Relaxed structures from a DFT study of these cases:
- the reaction aniline → C6H6N* + H* (by C-H scission) on bare Co(0001)
- the reaction aniline → NHPh* + H* (by N-H scission) on bare Co(0001)
- aniline adsorbed on bare Co(0001)

They can include metastable forms and reference structures, such as a clean host or a free molecule. Learned potentials proposed many of the starting structures, and made any amorphous part.

A slab (C6Co64H7N, net moment 114.2 μB), relaxed in r2SCAN+rVV10 with the first 32 atoms held:
78
Lattice="9.8533 0 0 -4.9267 8.5332 0 0 0 27.5" pbc="T T F"
Co 0 1.422 6
Co 2.463 1.422 6
Co 4.927 1.422 6
Co 7.39 1.422 6
Co -1.232 3.556 6
Co 1.232 3.556 6
Co 3.695 3.556 6
Co 6.158 3.556 6
Co -2.463 5.689 6
Co 0 5.689 6
Co 2.463 5.689 6
Co 4.927 5.689 6
Co -3.695 7.822 6
Co -1.232 7.822 6
Co 1.232 7.822 6
Co 3.695 7.822 6
Co 1.232 0.711 8.001
Co 3.695 0.711 8.001
Co 6.158 0.711 8.001
Co 8.622 0.711 8.001
Co 0 2.844 8.001
Co 2.463 2.844 8.001
Co 4.927 2.844 8.001
Co 7.39 2.844 8.001
Co -1.232 4.978 8.001
Co 1.232 4.978 8.001
Co 3.695 4.978 8.001
Co 6.158 4.978 8.001
Co -2.463 7.111 8.001
Co 0 7.111 8.001
Co 2.463 7.111 8.001
Co 4.927 7.111 8.001
Co 4.924 1.428 10.038
Co -1.231 3.552 10.048
Co 3.695 3.555 10.038
Co 6.152 3.556 10.038
Co 0.003 5.687 10.043
Co 1.234 7.824 10.048
Co -0.006 1.404 10.107
Co 2.438 1.415 10.063
Co 7.406 1.413 10.072
Co 1.221 3.556 10.058
Co -2.464 5.708 10.067
Co 2.457 5.697 10.057
Co 4.92 5.714 10.063
Co -1.249 7.813 10.067
Co 3.708 7.836 10.107
Co -3.695 7.822 10.154
Co 3.715 0.731 11.938
Co 6.151 4.951 11.94
Co 6.129 0.723 11.957
Co 4.924 2.846 11.987
Co -0.004 2.879 12.015
Co 2.481 2.868 11.956
Co 7.365 2.865 11.956
Co -1.22 4.964 11.953
Co 1.229 4.978 11.978
Co 3.684 4.951 11.954
Co 0.018 7.108 11.952
Co 2.431 7.096 12.014
Co 8.573 0.74 12.108
Co 1.267 0.769 12.1
Co -2.406 7.078 12.105
Co 4.894 7.053 12.101
C -0.011 1.43 14.031
C 3.689 7.83 14.03
C 1.241 0.728 14.149
C 8.598 0.727 14.126
C 4.925 7.101 14.15
N -2.491 7.135 14.247
C -3.709 7.837 14.154
H -0.008 2.494 14.276
H 2.77 7.292 14.273
H 2.117 1.249 14.519
H 7.71 1.237 14.48
H 4.914 6.082 14.52
H -2.557 6.204 14.637
H -1.718 7.661 14.635

A slab (C6Co64H7N, net moment 114.2 μB), relaxed in r2SCAN+rVV10 with the first 32 atoms held:
78
Lattice="9.8533 0 0 -4.9267 8.5332 0 0 0 27.5" pbc="T T F"
Co 0 1.422 6
Co 2.463 1.422 6
Co 4.927 1.422 6
Co 7.39 1.422 6
Co -1.232 3.556 6
Co 1.232 3.556 6
Co 3.695 3.556 6
Co 6.158 3.556 6
Co -2.463 5.689 6
Co 0 5.689 6
Co 2.463 5.689 6
Co 4.927 5.689 6
Co -3.695 7.822 6
Co -1.232 7.822 6
Co 1.232 7.822 6
Co 3.695 7.822 6
Co 1.232 0.711 8.001
Co 3.695 0.711 8.001
Co 6.158 0.711 8.001
Co 8.622 0.711 8.001
Co 0 2.844 8.001
Co 2.463 2.844 8.001
Co 4.927 2.844 8.001
Co 7.39 2.844 8.001
Co -1.232 4.978 8.001
Co 1.232 4.978 8.001
Co 3.695 4.978 8.001
Co 6.158 4.978 8.001
Co -2.463 7.111 8.001
Co 0 7.111 8.001
Co 2.463 7.111 8.001
Co 4.927 7.111 8.001
Co 4.926 1.425 10.039
Co 7.382 1.425 10.038
Co -1.239 3.564 10.05
Co 1.228 3.565 10.043
Co 3.694 3.565 10.049
Co 1.228 7.829 10.039
Co 0.013 1.419 10.065
Co 2.442 1.419 10.067
Co 6.154 3.582 10.074
Co -2.486 5.699 10.108
Co -0.008 5.687 10.058
Co 2.464 5.687 10.057
Co 4.942 5.7 10.107
Co -1.255 7.812 10.064
Co 3.711 7.811 10.062
Co -3.698 7.828 10.156
Co 3.718 0.724 11.942
Co 8.591 0.724 11.937
Co 6.155 0.714 11.988
Co 4.918 2.819 11.96
Co 7.391 2.819 11.959
Co -0.01 2.866 11.952
Co 2.468 2.866 11.955
Co -1.207 4.962 12.016
Co 1.23 4.979 11.976
Co 3.666 4.961 12.016
Co 0.026 7.121 11.954
Co 2.432 7.12 11.953
Co 1.226 0.782 12.108
Co 6.155 4.926 12.11
Co -2.399 7.117 12.103
Co 4.858 7.117 12.1
C -2.452 5.694 14.03
C 4.94 5.674 14.036
C 6.176 4.955 14.128
C -2.447 7.128 14.151
C 4.915 7.109 14.152
C -3.699 7.809 14.158
N 1.218 0.68 14.253
H 4.02 5.14 14.281
H -1.523 5.173 14.269
H 6.185 3.932 14.486
H -1.561 7.635 14.518
H 4.021 7.602 14.518
H 0.372 1.082 14.637
H 2.054 1.095 14.642

A slab (C6Co64H7N, net moment 114.3 μB), relaxed in r2SCAN+rVV10 with the first 32 atoms held:
78
Lattice="9.8533 0 0 -4.9267 8.5332 0 0 0 27.5" pbc="T T F"
Co 0 1.422 6
Co 2.463 1.422 6
Co 4.927 1.422 6
Co 7.39 1.422 6
Co -1.232 3.556 6
Co 1.232 3.556 6
Co 3.695 3.556 6
Co 6.158 3.556 6
Co -2.463 5.689 6
Co 0 5.689 6
Co 2.463 5.689 6
Co 4.927 5.689 6
Co -3.695 7.822 6
Co -1.232 7.822 6
Co 1.232 7.822 6
Co 3.695 7.822 6
Co 1.232 0.711 8.001
Co 3.695 0.711 8.001
Co 6.158 0.711 8.001
Co 8.622 0.711 8.001
Co 0 2.844 8.001
Co 2.463 2.844 8.001
Co 4.927 2.844 8.001
Co 7.39 2.844 8.001
Co -1.232 4.978 8.001
Co 1.232 4.978 8.001
Co 3.695 4.978 8.001
Co 6.158 4.978 8.001
Co -2.463 7.111 8.001
Co 0 7.111 8.001
Co 2.463 7.111 8.001
Co 4.927 7.111 8.001
Co 4.925 1.427 10.043
Co 3.697 3.554 10.037
Co 6.153 3.555 10.043
Co -0.001 5.689 10.049
Co -0.004 1.409 10.109
Co 2.44 1.414 10.066
Co 7.407 1.412 10.07
Co -1.229 3.554 10.055
Co 1.222 3.556 10.059
Co -2.465 5.697 10.055
Co 2.458 5.696 10.059
Co 4.922 5.713 10.066
Co -3.715 7.833 10.135
Co -1.24 7.819 10.055
Co 1.234 7.821 10.055
Co 3.704 7.831 10.108
Co 3.714 0.721 11.951
Co 6.135 0.721 11.959
Co 4.926 2.845 11.987
Co -0.001 2.876 12.018
Co 2.483 2.866 11.954
Co 7.37 2.859 11.958
Co -1.227 4.972 11.965
Co 1.225 4.981 11.978
Co 3.687 4.95 11.954
Co 6.158 4.956 11.952
Co -2.436 7.095 12.004
Co 0.007 7.109 11.964
Co 2.435 7.095 12.017
Co 8.587 0.731 12.098
Co 1.278 0.76 12.113
Co 4.908 7.048 12.112
C 0.031 1.408 14.02
C 3.728 7.818 14.019
C 8.633 0.715 14.112
C 1.277 0.701 14.179
C 4.961 7.089 14.177
H 0.037 2.476 14.253
H 2.805 7.28 14.252
C -3.67 7.814 14.316
H 2.142 1.241 14.546
H 7.751 1.225 14.478
H 4.924 6.071 14.548
H -2.496 6.159 14.542
H -1.65 7.621 14.545
N -2.535 7.157 14.714

A slab (C6Co64H7N, net moment 114.6 μB), relaxed in r2SCAN+rVV10 with the first 32 atoms held:
78
Lattice="9.8533 0 0 -4.9267 8.5332 0 0 0 27.5" pbc="T T F"
Co 0 1.422 6
Co 2.463 1.422 6
Co 4.927 1.422 6
Co 7.39 1.422 6
Co -1.232 3.556 6
Co 1.232 3.556 6
Co 3.695 3.556 6
Co 6.158 3.556 6
Co -2.463 5.689 6
Co 0 5.689 6
Co 2.463 5.689 6
Co 4.927 5.689 6
Co -3.695 7.822 6
Co -1.232 7.822 6
Co 1.232 7.822 6
Co 3.695 7.822 6
Co 1.232 0.711 8.001
Co 3.695 0.711 8.001
Co 6.158 0.711 8.001
Co 8.622 0.711 8.001
Co 0 2.844 8.001
Co 2.463 2.844 8.001
Co 4.927 2.844 8.001
Co 7.39 2.844 8.001
Co -1.232 4.978 8.001
Co 1.232 4.978 8.001
Co 3.695 4.978 8.001
Co 6.158 4.978 8.001
Co -2.463 7.111 8.001
Co 0 7.111 8.001
Co 2.463 7.111 8.001
Co 4.927 7.111 8.001
Co 7.385 1.43 10.05
Co -1.241 3.556 10.05
Co 1.229 3.564 10.049
Co 3.686 7.82 10.049
Co 0.021 1.41 10.091
Co 2.439 1.413 10.095
Co 4.92 1.428 10.054
Co 3.692 3.556 10.055
Co 6.152 3.56 10.071
Co -2.472 5.691 10.054
Co -0.005 5.689 10.06
Co 2.458 5.692 10.065
Co 4.924 5.691 10.056
Co -3.7 7.847 10.095
Co -1.233 7.823 10.053
Co 1.229 7.826 10.06
Co 3.703 0.716 11.971
Co 6.156 0.714 11.985
Co 8.595 0.715 11.954
Co 4.921 2.847 11.992
Co 7.388 2.845 11.992
Co -0.016 2.866 11.955
Co 2.464 2.861 11.972
Co -1.234 4.979 11.984
Co 1.227 4.978 11.99
Co 3.69 4.981 11.988
Co 6.153 4.982 11.991
Co -2.464 7.103 11.972
Co 0.002 7.11 11.973
Co 2.461 7.113 11.991
Co 4.913 7.103 11.973
Co 1.226 0.716 12.213
H -1.701 7.966 14.107
N 0.976 0.876 14.329
H 0.029 0.517 14.442
H 0.89 1.886 14.439
C -1.986 8.155 15.143
C 1.802 0.359 15.412
H -0.317 7.087 15.95
C -1.206 7.663 16.182
C 1.436 0.612 16.732
H 0.542 1.191 16.942
C -1.568 7.912 17.498
C 2.215 0.121 17.771
H -0.961 7.532 18.311
H 1.926 0.321 18.796

A slab (C6Co64H7N, net moment 114.3 μB), relaxed in r2SCAN+rVV10 with the first 32 atoms held:
78
Lattice="9.8533 0 0 -4.9267 8.5332 0 0 0 27.5" pbc="T T F"
Co 0 1.422 6
Co 2.463 1.422 6
Co 4.927 1.422 6
Co 7.39 1.422 6
Co -1.232 3.556 6
Co 1.232 3.556 6
Co 3.695 3.556 6
Co 6.158 3.556 6
Co -2.463 5.689 6
Co 0 5.689 6
Co 2.463 5.689 6
Co 4.927 5.689 6
Co -3.695 7.822 6
Co -1.232 7.822 6
Co 1.232 7.822 6
Co 3.695 7.822 6
Co 1.232 0.711 8.001
Co 3.695 0.711 8.001
Co 6.158 0.711 8.001
Co 8.622 0.711 8.001
Co 0 2.844 8.001
Co 2.463 2.844 8.001
Co 4.927 2.844 8.001
Co 7.39 2.844 8.001
Co -1.232 4.978 8.001
Co 1.232 4.978 8.001
Co 3.695 4.978 8.001
Co 6.158 4.978 8.001
Co -2.463 7.111 8.001
Co 0 7.111 8.001
Co 2.463 7.111 8.001
Co 4.927 7.111 8.001
Co -0.001 1.422 10.049
Co -0.002 5.693 10.043
Co -1.23 7.821 10.038
Co 1.226 7.821 10.043
Co 2.458 1.429 10.059
Co 4.922 1.446 10.067
Co 7.389 1.43 10.054
Co -1.24 3.552 10.054
Co 1.235 3.553 10.055
Co 3.704 3.565 10.109
Co 6.138 3.566 10.135
Co -2.487 5.68 10.067
Co 2.481 5.678 10.07
Co 4.924 5.676 10.109
Co -3.704 7.822 10.059
Co 3.698 7.82 10.055
Co 1.225 0.714 11.978
Co 3.686 0.681 11.955
Co 6.159 0.689 11.953
Co 8.626 0.705 11.965
Co 0.008 2.843 11.965
Co 2.436 2.827 12.019
Co 7.417 2.828 12.006
Co -1.213 4.987 11.952
Co 1.209 4.987 11.959
Co -2.443 7.131 11.954
Co -0.001 7.11 11.987
Co 2.444 7.126 11.959
Co 4.925 7.142 12.019
Co 4.908 2.779 12.113
Co 3.661 4.998 12.097
Co 6.203 5.023 12.115
C 3.734 3.542 14.018
C 4.961 5.668 14.024
C 3.71 4.973 14.111
C 4.969 2.816 14.18
H 2.812 3.003 14.25
C 6.207 4.963 14.183
C 6.189 3.543 14.32
H 4.964 6.736 14.258
H -1.644 3.35 14.548
H -2.781 5.504 14.547
H 2.828 5.481 14.48
H 4.932 1.797 14.55
H 7.363 1.889 14.553
N 7.325 2.888 14.718

A slab (C6Co64H7N, net moment 114.1 μB), relaxed in r2SCAN+rVV10 with the first 32 atoms held:
78
Lattice="9.8533 0 0 -4.9267 8.5332 0 0 0 27.5" pbc="T T F"
Co 0 1.422 6
Co 2.463 1.422 6
Co 4.927 1.422 6
Co 7.39 1.422 6
Co -1.232 3.556 6
Co 1.232 3.556 6
Co 3.695 3.556 6
Co 6.158 3.556 6
Co -2.463 5.689 6
Co 0 5.689 6
Co 2.463 5.689 6
Co 4.927 5.689 6
Co -3.695 7.822 6
Co -1.232 7.822 6
Co 1.232 7.822 6
Co 3.695 7.822 6
Co 1.232 0.711 8.001
Co 3.695 0.711 8.001
Co 6.158 0.711 8.001
Co 8.622 0.711 8.001
Co 0 2.844 8.001
Co 2.463 2.844 8.001
Co 4.927 2.844 8.001
Co 7.39 2.844 8.001
Co -1.232 4.978 8.001
Co 1.232 4.978 8.001
Co 3.695 4.978 8.001
Co 6.158 4.978 8.001
Co -2.463 7.111 8.001
Co 0 7.111 8.001
Co 2.463 7.111 8.001
Co 4.927 7.111 8.001
Co -0.004 1.424 10.04
Co 7.386 1.424 10.044
Co -1.238 3.565 10.036
Co -3.696 7.822 10.042
Co 1.22 7.822 10.037
Co 3.691 7.825 10.04
Co 2.462 1.435 10.069
Co 4.919 1.436 10.079
Co 1.247 3.57 10.099
Co 3.697 3.554 10.133
Co 6.143 3.555 10.078
Co -2.477 5.692 10.055
Co 0.01 5.683 10.072
Co 2.458 5.668 10.099
Co 4.915 5.683 10.069
Co -1.242 7.832 10.054
Co -0.036 2.825 11.947
Co 2.462 7.153 11.947
Co 1.202 0.693 11.954
Co 3.691 0.711 12.005
Co 6.182 0.694 11.958
Co 8.617 0.714 11.979
Co 7.417 2.833 11.957
Co -1.262 4.985 11.96
Co 6.157 4.981 12.005
Co -2.47 7.115 11.981
Co -0.022 7.134 11.961
Co 4.927 7.145 11.954
Co 2.417 2.8 12.071
Co 4.976 2.816 12.101
Co 1.175 5.011 12.089
Co 3.71 5.039 12.071
C 4.936 4.247 14.05
C 3.705 2.124 14.052
C 2.458 2.83 14.144
C 4.948 2.822 14.141
C 3.705 4.98 14.144
C 2.484 4.251 14.156
N 1.268 4.957 14.235
H 3.696 1.057 14.282
H 5.858 4.786 14.279
H 1.569 2.308 14.482
H 5.842 2.304 14.465
H 3.717 6.01 14.486
H 0.491 4.436 14.622
H 1.335 5.89 14.62

A slab (C6Co64H7N, net moment 114.5 μB), relaxed in r2SCAN+rVV10 with the first 32 atoms held:
78
Lattice="9.8533 0 0 -4.9267 8.5332 0 0 0 27.5" pbc="T T F"
Co 0 1.422 6
Co 2.463 1.422 6
Co 4.927 1.422 6
Co 7.39 1.422 6
Co -1.232 3.556 6
Co 1.232 3.556 6
Co 3.695 3.556 6
Co 6.158 3.556 6
Co -2.463 5.689 6
Co 0 5.689 6
Co 2.463 5.689 6
Co 4.927 5.689 6
Co -3.695 7.822 6
Co -1.232 7.822 6
Co 1.232 7.822 6
Co 3.695 7.822 6
Co 1.232 0.711 8.001
Co 3.695 0.711 8.001
Co 6.158 0.711 8.001
Co 8.622 0.711 8.001
Co 0 2.844 8.001
Co 2.463 2.844 8.001
Co 4.927 2.844 8.001
Co 7.39 2.844 8.001
Co -1.232 4.978 8.001
Co 1.232 4.978 8.001
Co 3.695 4.978 8.001
Co 6.158 4.978 8.001
Co -2.463 7.111 8.001
Co 0 7.111 8.001
Co 2.463 7.111 8.001
Co 4.927 7.111 8.001
Co 4.928 1.423 10.033
Co 7.387 1.425 10.039
Co 3.693 3.56 10.049
Co -1.245 7.813 10.036
Co 1.23 7.822 10.041
Co 0.009 1.421 10.067
Co 2.439 1.422 10.074
Co -1.236 3.571 10.061
Co 1.224 3.566 10.056
Co 6.152 3.575 10.057
Co -2.462 5.676 10.103
Co -0.01 5.676 10.081
Co 2.459 5.691 10.062
Co 4.933 5.707 10.1
Co -3.714 7.83 10.124
Co 3.707 7.813 10.07
Co 3.718 0.723 11.923
Co 8.598 0.724 11.949
Co 4.927 2.814 11.948
Co 0.023 7.117 11.945
Co 6.16 0.712 11.981
Co 7.391 2.83 11.952
Co -0.025 2.858 11.959
Co 2.468 2.855 11.989
Co 1.231 4.978 12.028
Co 3.666 4.952 12.028
Co -2.429 7.133 11.996
Co 2.443 7.127 11.963
Co 1.231 0.771 12.11
Co 6.126 4.935 12.051
Co 4.875 7.102 12.115
Co -1.186 4.976 12.152
H 2.428 4.238 13.033
C -2.213 5.645 13.685
C -2.248 7.066 14.008
C 6.452 4.898 14.057
C 5.208 5.566 14.211
C 5.13 6.993 14.222
C -3.505 7.725 14.163
N 1.375 0.598 14.265
H 6.528 3.853 14.339
H -1.343 7.588 14.313
H 4.333 5.007 14.529
H 2.231 1.029 14.593
H 4.235 7.478 14.596
H 0.56 0.968 14.74

A slab (C6Co64H7N, net moment 114.7 μB), relaxed in r2SCAN+rVV10 with the first 32 atoms held:
78
Lattice="9.8533 0 0 -4.9267 8.5332 0 0 0 27.5" pbc="T T F"
Co 0 1.422 6
Co 2.463 1.422 6
Co 4.927 1.422 6
Co 7.39 1.422 6
Co -1.232 3.556 6
Co 1.232 3.556 6
Co 3.695 3.556 6
Co 6.158 3.556 6
Co -2.463 5.689 6
Co 0 5.689 6
Co 2.463 5.689 6
Co 4.927 5.689 6
Co -3.695 7.822 6
Co -1.232 7.822 6
Co 1.232 7.822 6
Co 3.695 7.822 6
Co 1.232 0.711 8.001
Co 3.695 0.711 8.001
Co 6.158 0.711 8.001
Co 8.622 0.711 8.001
Co 0 2.844 8.001
Co 2.463 2.844 8.001
Co 4.927 2.844 8.001
Co 7.39 2.844 8.001
Co -1.232 4.978 8.001
Co 1.232 4.978 8.001
Co 3.695 4.978 8.001
Co 6.158 4.978 8.001
Co -2.463 7.111 8.001
Co 0 7.111 8.001
Co 2.463 7.111 8.001
Co 4.927 7.111 8.001
Co 4.918 1.432 10.037
Co -1.236 3.547 10.038
Co 1.228 3.555 10.05
Co 3.694 3.555 10.049
Co -0.001 5.699 10.035
Co 2.467 5.7 10.044
Co -0.013 1.398 10.113
Co 2.438 1.417 10.08
Co 7.394 1.414 10.075
Co 6.149 3.569 10.082
Co -2.48 5.684 10.087
Co 4.951 5.686 10.079
Co -3.692 7.848 10.096
Co -1.245 7.822 10.056
Co 1.228 7.832 10.056
Co 3.7 7.837 10.069
Co -1.179 4.949 11.947
Co 3.69 0.702 11.994
Co 6.12 0.728 11.997
Co 0.009 2.856 11.982
Co 2.466 2.87 11.958
Co 4.928 2.857 12.025
Co 7.388 2.855 11.959
Co 1.238 4.987 11.963
Co 3.688 4.965 11.954
Co -2.455 7.078 12.03
Co -0.007 7.101 11.954
Co 2.418 7.121 11.982
Co 4.867 7.076 11.967
Co 8.561 0.724 12.115
Co 1.26 0.752 12.132
Co 6.187 4.959 12.178
H 4.9 1.425 13.036
N -3.101 6.127 13.718
C -3.963 7.222 13.924
C 4.482 6.975 13.992
C 1.456 0.038 14.141
C 3.567 8.087 14.07
C 8.975 0.884 14.185
C 0.543 1.113 14.222
H 4.153 5.986 14.3
H -2.335 6.056 14.38
H 2.539 7.878 14.36
H 2.485 0.166 14.462
H 8.315 1.66 14.551
H 0.898 2.079 14.565
